Relaxed surfaces of Na2WO4 (Fd-3m)

Miller indices refer to the conventional cell with roughly a = 9.1 Å. A slab's termination, or an adsorbate's site, needn't be the most stable one. Unless it was free, the lattice is the bulk crystal's, which may come from another functional.

A (100) slab (12 Na, 24 O and 6 W atoms), relaxed in r2SCAN:
42
Lattice="6.4267 0 0 0 6.4267 0 0 0 28.4532" pbc="T T F"
Na 4.82 2.297 7.449
O 0.214 3.363 7.455
O 2.999 3.363 7.455
W 1.607 3.282 8.519
O 1.607 1.715 9.431
O 1.607 4.732 9.598
O 4.82 1.716 9.701
Na 3.248 6.363 9.73
Na 6.392 6.363 9.73
O 4.82 4.623 9.877
W 4.82 3.13 10.82
O 3.36 3.106 11.846
O 6.28 3.106 11.846
Na 1.607 1.537 11.905
Na 1.607 4.745 11.952
O 3.365 6.369 12.074
O 6.275 6.369 12.074
W 4.82 6.354 13.107
O 4.82 1.374 14.148
O 4.82 4.885 14.121
Na 0 3.123 14.227
Na 3.213 3.123 14.227
O 1.607 1.374 14.305
O 1.607 4.885 14.332
W 1.607 6.354 15.346
O 0.151 6.369 16.379
O 3.062 6.369 16.379
Na 4.82 1.537 16.548
Na 4.82 4.745 16.501
O 0.147 3.106 16.607
O 3.067 3.106 16.607
W 1.607 3.13 17.633
O 1.607 4.623 18.576
Na 0.035 6.363 18.723
Na 3.178 6.363 18.723
O 1.607 1.716 18.752
O 4.82 4.732 18.856
O 4.82 1.715 19.022
W 4.82 3.282 19.935
Na 1.607 2.297 21.005
O 3.428 3.363 20.998
O 6.212 3.363 20.998

A (310) slab (32 Na, 64 O and 16 W atoms), relaxed in r2SCAN:
112
Lattice="9.0888 0 0 0 14.3706 0 0 0 27.4856" pbc="T T F"
O 4.724 9.679 7.35
O 8.997 2.229 7.496
Na 9.011 11.553 8.008
O 7.046 4.228 8.06
O 6.803 11.489 8.113
Na 6.197 6.221 8.56
W 7.972 2.884 8.728
W 5.737 10.147 8.665
O 0.411 13.586 8.71
Na 7.25 13.761 8.671
O 4.065 6.559 8.799
O 6.745 8.722 9.184
O 6.849 1.541 9.29
O 2.416 1.204 9.467
Na 4.614 1.759 9.489
O 2.086 8.481 9.551
Na 8.967 8.698 9.681
Na 2.249 3.559 10.025
O 4.675 10.756 9.998
O 9.024 3.529 10.059
W 1.346 14.289 10.052
W 3.158 7.183 10.151
Na 2.356 10.655 10.197
O 9.049 10.898 10.245
O 4.572 3.769 10.411
O 2.351 12.966 10.732
O 2.154 5.838 10.799
O 6.662 5.688 10.914
O 6.994 12.852 10.901
Na 8.962 5.644 11.033
Na 4.657 12.902 10.952
O 0.23 0.552 11.299
O 4.288 7.817 11.407
Na 6.865 0.79 11.524
Na 6.68 7.905 11.51
W 5.664 4.392 11.647
W 8 11.533 11.554
O 4.474 0.769 11.671
O 0.042 7.945 11.807
O 6.715 3.069 12.236
O 6.957 10.222 12.163
O 2.383 2.713 12.302
Na 0.036 2.826 12.253
Na 4.538 10.025 12.265
O 2.148 9.903 12.4
O 9.011 12.145 12.886
W 3.42 1.426 12.959
Na 2.277 4.993 13.011
O 4.668 5.037 12.985
Na 2.302 12.206 13.024
W 1.118 8.61 13.069
O 4.657 12.238 13.126
O 8.979 5.061 13.24
O 2.4 0.125 13.642
O 2.145 7.316 13.74
O 6.689 14.24 13.745
Na 9.085 14.352 13.702
O 6.945 7.061 13.844
Na 4.541 7.204 13.783
O 4.435 2.124 14.246
O 0.113 9.318 14.36
W 5.662 12.946 14.416
O 0.124 2.148 14.501
Na 6.822 2.192 14.475
W 7.964 5.759 14.526
Na 6.847 9.35 14.462
O 4.467 9.411 14.599
O 6.692 11.653 15.086
O 2.17 4.116 15.249
Na 4.58 4.36 15.233
O 6.927 4.472 15.183
Na 9.083 11.531 15.22
O 2.413 11.334 15.323
O 4.586 13.611 15.678
W 1.12 2.793 15.838
O 9.018 6.416 15.815
W 3.455 10.023 15.932
Na 2.321 6.395 15.962
Na 2.136 13.651 15.976
O 8.832 13.739 16.079
O 4.774 6.633 16.187
Na 4.418 1.541 16.452
Na 0.112 8.654 16.533
O 2.117 1.497 16.572
O 2.449 8.703 16.585
O 6.699 1.348 16.687
O 6.896 8.59 16.754
O 0.028 3.417 17.075
O 4.504 10.658 17.241
W 7.702 0.003 17.335
Na 6.9 10.901 17.288
O 4.479 3.656 17.426
W 5.891 7.267 17.434
Na 6.793 3.627 17.46
O 0.13 10.8 17.487
Na 4.423 12.858 17.805
O 6.63 13.074 17.935
Na 0.069 5.426 17.997
O 6.96 5.981 18.018
O 2.304 5.644 18.196
O 2.201 12.833 18.301
O 8.609 0.626 18.687
W 3.428 4.302 18.758
Na 2.706 7.795 18.815
O 4.956 7.97 18.776
W 1.192 11.409 18.82
Na 1.653 0.965 18.926
O 2.502 2.957 19.426
O 2.258 10.067 19.373
Na 4.466 10.003 19.477
O 4.453 4.956 19.99
O 0.179 11.877 20.135

A (210) slab (24 Na, 48 O and 12 W atoms), relaxed in r2SCAN with the first 36 atoms held:
84
Lattice="9.0888 0 0 -4.5444 10.1616 0 0 0 28.762" pbc="T T F"
W 5.68 4.573 11.841
O 4.438 8.082 12.207
Na 0 3.048 12.349
O 6.711 3.191 12.301
Na -2.272 8.129 12.349
O 2.378 2.906 12.396
O 0.106 8.177 12.491
W 3.408 1.524 12.857
O 4.65 5.033 13.223
O 2.378 0.142 13.317
Na 0 0 13.365
Na 2.272 5.081 13.365
O 2.166 10.019 13.412
O -0.106 5.128 13.507
W 1.136 8.637 13.873
O 4.438 1.985 14.239
O 2.166 7.255 14.334
Na 6.817 2.032 14.381
O -2.166 6.971 14.428
Na 4.544 7.113 14.381
O 0.106 2.08 14.523
W -1.136 5.589 14.889
O 6.922 4.207 15.35
O 0.106 9.098 15.255
O 2.166 3.923 15.445
Na 4.544 4.065 15.397
Na -2.272 9.145 15.397
O 4.438 9.193 15.539
W 1.136 2.54 15.905
O -0.106 6.05 16.271
Na 4.544 1.016 16.413
O 2.166 1.158 16.366
Na 2.272 6.097 16.413
O 6.922 0.874 16.461
O 4.65 6.144 16.555
W 3.408 9.653 16.921
O 0.067 3.094 7.529
Na 7.544 0.085 8.333
O -1.916 4.969 8.323
O -3.952 10.081 8.272
W -0.999 3.545 8.814
O 6.962 2.13 9.15
Na -2.719 6.862 9.157
Na 4.714 2.297 9.326
O 2.552 1.709 9.375
O 4.24 7.204 9.455
W 1.46 0.351 9.728
Na 2.315 3.951 10.227
O -2.11 9.051 10.172
O 0.013 4.004 10.251
O 2.306 9.075 10.297
O 4.623 4.152 10.49
Na 0.075 9.254 10.543
W 3.316 7.675 10.852
O 0.287 0.809 11.015
Na 6.919 1.066 11.273
O 2.254 6.294 11.267
O -2.383 5.958 11.362
Na -0.065 6.008 11.411
O 4.488 1.1 11.5
O 0.051 2.956 17.261
Na 0.041 8.153 17.298
O 2.392 8.261 17.374
O -2.301 7.998 17.468
O 4.277 3.1 17.632
Na 6.586 3.002 17.722
W 5.735 6.618 17.911
Na -0.112 4.961 18.214
O 4.467 10.061 18.312
Na 2.303 0.121 18.437
O -2.31 5.259 18.366
O 2.107 4.99 18.507
O 0.023 10.034 18.547
W 3.162 3.575 18.974
Na -0.12 1.947 19.311
O 4.787 7.134 19.319
O 2.105 2.205 19.438
O 6.771 1.557 19.598
Na 2.577 6.899 19.552
W 5.632 0.218 19.975
O 4.085 4.102 20.333
O 2.057 8.917 20.401
Na 4.273 9.032 20.365
O 4.619 0.625 21.312

A (531) slab (28 Na, 56 O and 14 W atoms), relaxed in r2SCAN with the first 53 atoms held:
98
Lattice="11.1314 0 0 -1.8552 10.9757 0 0 0 29.0925" pbc="T T F"
O 4.552 7.267 11.732
O -0.173 1.852 11.911
O -1.014 7.53 11.876
O 5.566 1.794 12.019
W 9.276 9.094 12.05
Na 9.276 5.331 12.242
W 9.276 1.568 12.434
O 1.855 8.868 12.465
O 8.435 3.132 12.608
O 7.594 8.81 12.572
O 2.869 3.395 12.751
Na 1.855 1.254 13.01
Na 0.928 6.742 13.01
Na 6.493 6.742 13.01
O -1.014 10.089 13.269
O 5.393 4.675 13.448
O 4.552 10.353 13.412
W 5.566 0.941 13.586
O 0 4.616 13.555
Na 3.71 8.153 13.778
O 9.276 0.715 14.001
W 3.71 4.39 13.97
O 3.883 0.656 14.108
O 2.869 5.954 14.144
O 8.435 6.217 14.287
Na 7.421 4.077 14.546
Na 0.928 9.565 14.546
Na 6.493 9.565 14.546
O 6.407 1.936 14.805
O 0.841 2.199 14.948
O -0.173 7.497 14.984
W 0 3.763 15.122
O 5.566 7.439 15.091
Na 0 0 15.314
O 3.71 3.537 15.537
W 9.276 7.213 15.506
O 9.449 3.479 15.645
O 8.435 8.777 15.681
O 2.869 9.04 15.824
Na 2.783 1.411 16.083
Na 8.349 1.411 16.083
Na 1.855 6.899 16.083
O 0.841 4.758 16.341
O 6.407 5.021 16.484
O 5.393 10.319 16.52
O 0 10.261 16.628
W 5.566 6.585 16.659
Na 5.566 2.822 16.851
W 3.71 10.035 17.043
O 9.276 6.36 17.074
O 4.725 0.623 17.217
O 3.883 6.301 17.181
O 10.29 0.886 17.36
O 9.314 4.275 7.502
O 10.396 1.987 8.89
W 9.411 3.496 9.039
O 3.804 6.972 8.98
Na 7.651 10.95 9.247
O 7.76 3.047 9.594
O 1.063 8.862 9.71
Na 0.172 6.777 9.837
Na 0.918 0.884 10.012
Na 6.567 1.135 10.093
O 10.18 4.655 10.209
O 4.584 4.619 10.408
O 3.555 10.154 10.398
W 3.731 6.196 10.521
O 9.204 9.902 10.462
Na 3.793 2.572 10.913
W 1.886 9.807 10.927
O 2.878 0.433 11.027
O 1.997 5.908 10.951
O 8.463 0.529 11.211
Na 6.459 3.801 11.416
Na 5.429 9.404 11.519
Na 0.861 4.003 11.6
Na 2.93 4.188 17.693
Na 7.482 9.724 17.725
O 6.407 7.627 17.806
Na 8.302 4.445 17.888
O 1.723 2.254 18.098
O 0.891 7.739 18.07
W -0.026 9.303 18.172
Na -0.07 5.644 18.263
W -0.006 1.974 18.556
O 10.272 3.554 18.638
O 3.757 9.278 18.613
O 9.439 8.904 18.667
O 4.748 3.264 18.836
Na 3.578 1.306 19.308
Na 7.973 7.157 19.341
Na 3.021 7.378 19.319
O 0.735 10.264 19.408
O 6.933 5.143 19.569
O -0.062 1.223 20.104
W 5.342 4.446 20.091
O 4.081 5.691 20.22
O 5.5 3.604 21.59

A (110) slab (16 Na, 32 O and 8 W atoms), relaxed in r2SCAN:
56
Lattice="6.4267 0 0 0 9.0888 0 0 0 27.6735" pbc="T T F"
O 1.607 4.941 7.444
Na 4.82 6.261 7.376
O 4.82 4.132 7.472
O 0.11 6.935 8.808
O 3.104 6.935 8.808
W 1.607 5.901 8.872
O 3.382 2.208 9.047
O 6.258 2.208 9.047
W 4.82 3.258 8.989
Na 0.009 0.04 9.303
Na 3.204 0.04 9.303
O 1.607 4.832 10.317
O 4.82 4.43 10.368
Na 1.607 2.427 10.461
Na 4.82 6.769 10.562
O 4.82 0.04 10.877
O 1.607 9.006 10.858
Na 3.215 4.555 12.125
Na 6.425 4.555 12.125
O 3.362 2.167 12.232
O 6.278 2.167 12.232
O 0.143 6.926 12.238
O 3.07 6.926 12.238
W 4.82 1.141 12.285
W 1.607 7.945 12.291
O 4.82 0.153 13.77
Na 1.607 2.274 13.821
O 1.607 8.954 13.76
O 4.82 4.41 13.913
O 1.607 4.697 13.903
Na 4.82 6.818 13.853
O 3.357 2.382 15.435
O 6.283 2.382 15.435
W 4.82 3.4 15.382
W 1.607 5.686 15.388
O 0.149 6.711 15.442
O 3.064 6.711 15.442
Na 0.002 0.011 15.548
Na 3.211 0.011 15.548
O 4.82 4.462 16.816
O 1.607 4.584 16.796
Na 1.607 2.224 17.111
Na 4.82 6.971 17.212
O 1.607 8.974 17.305
O 4.82 0.288 17.357
Na 3.222 4.585 18.371
Na 6.418 4.585 18.371
O 0.169 6.753 18.626
O 3.045 6.753 18.626
W 1.607 7.802 18.684
W 4.82 1.357 18.801
O 3.323 2.391 18.865
O 6.317 2.391 18.865
O 4.82 0.396 20.229
O 1.607 8.676 20.201
Na 1.607 1.717 20.298

A (311) slab (16 Na, 32 O and 8 W atoms), relaxed in r2SCAN with the first 25 atoms held:
56
Lattice="6.4267 0 0 -3.2134 10.6575 0 0 0 26.8323" pbc="T T F"
O -1.607 8.055 11.393
O -0.15 2.861 11.457
O 3.363 2.861 11.457
W -1.607 6.298 11.703
Na 1.607 4.36 12.046
Na 0 9.689 12.046
Na 3.213 9.689 12.046
W 4.82 2.422 12.389
O -0.15 5.858 12.635
O 3.363 5.858 12.635
O 4.82 0.665 12.699
O 1.607 0.575 12.891
Na 1.607 7.266 13.416
O 4.82 3.301 13.942
O 1.607 3.21 14.133
O -0.15 8.675 14.197
O 3.363 8.675 14.197
W 1.607 1.453 14.444
Na 0 4.844 14.786
Na 3.213 4.844 14.786
Na 1.607 10.173 14.786
W -1.607 8.235 15.129
O 0.15 1.014 15.376
O 3.064 1.014 15.376
O -1.607 6.478 15.44
O 1.607 10.51 7.364
Na -1.607 6.515 8.056
O 4.82 2.42 8.624
O 0.156 7.664 8.589
O 3.058 7.664 8.589
W 4.82 0.633 8.904
Na -1.607 9.258 9.22
Na -0.132 3.886 9.489
Na 3.346 3.886 9.489
W 1.607 7.194 9.496
O 1.607 5.384 9.682
O 3.316 0.149 9.788
O 6.325 0.149 9.788
O -1.607 5.464 10.095
Na 1.607 1.382 10.854
O 1.607 8.031 11.06
O 1.607 6.463 15.521
Na 4.82 2.511 16.159
O -1.607 9.14 16.633
O 0.105 3.776 16.948
O 3.109 3.776 16.948
O 1.607 9.195 16.907
W 1.607 7.367 17.101
Na -3.068 10.49 17.564
Na -0.145 10.49 17.564
W 1.607 3.29 17.844
Na -1.607 5.542 17.82
O 0.185 6.921 18.009
O 3.028 6.921 18.009
O 1.607 1.499 18.073
O 1.607 4.035 19.394
